Relaxed structures: BN on BiOI

In the stack, the two sheets are strained by up to about 3% to share a cell.

The stack (B15Bi10I10N15O10), relaxed in r2SCAN+rVV10:
60
Lattice="8.9654 0 0 0.1745 8.9637 0 0 0 23.7575" pbc="T T F"
I 4.483 0 7.005
I 0.932 1.793 7.005
I 6.346 3.586 7.005
I 2.794 5.378 7.005
I 8.208 7.171 7.005
Bi 7.19 0.896 8.861
Bi 3.639 2.689 8.861
Bi 0.087 4.482 8.862
Bi 5.501 6.275 8.861
Bi 1.95 8.068 8.861
O 0 0 10.085
O 2.707 0.896 10.072
O 5.414 1.793 10.085
O 8.121 2.689 10.072
O 1.863 3.586 10.085
O 4.57 4.482 10.072
O 7.277 5.378 10.085
O 1.019 6.275 10.072
O 3.726 7.171 10.085
O 6.433 8.068 10.072
Bi 4.483 0 11.297
Bi 0.931 1.793 11.296
Bi 6.346 3.586 11.297
Bi 2.794 5.378 11.297
Bi 8.209 7.171 11.296
I 7.191 0.896 13.15
I 3.638 2.689 13.15
I 0.087 4.483 13.15
I 5.501 6.275 13.151
I 1.95 8.066 13.151
B 0.313 0.172 16.757
N 4.097 0.367 16.751
B 2.714 0.769 16.757
N 6.499 0.965 16.766
B 5.117 1.367 16.758
N 8.902 1.562 16.755
B 7.519 1.964 16.757
N 2.339 2.16 16.759
B 0.956 2.563 16.758
N 4.742 2.757 16.761
B 3.359 3.159 16.757
N 7.144 3.355 16.753
B 5.761 3.757 16.757
N 0.581 3.953 16.766
B 8.164 4.355 16.757
N 2.983 4.55 16.755
B 1.6 4.952 16.757
N 5.385 5.147 16.761
B 4.003 5.55 16.756
N 7.788 5.745 16.756
B 6.405 6.148 16.757
N 1.225 6.343 16.755
B 8.808 6.745 16.754
N 3.627 6.941 16.756
B 2.245 7.343 16.757
N 6.03 7.538 16.759
B 4.647 7.94 16.754
N 8.432 8.135 16.754
B 7.049 8.539 16.758
N 1.869 8.733 16.766
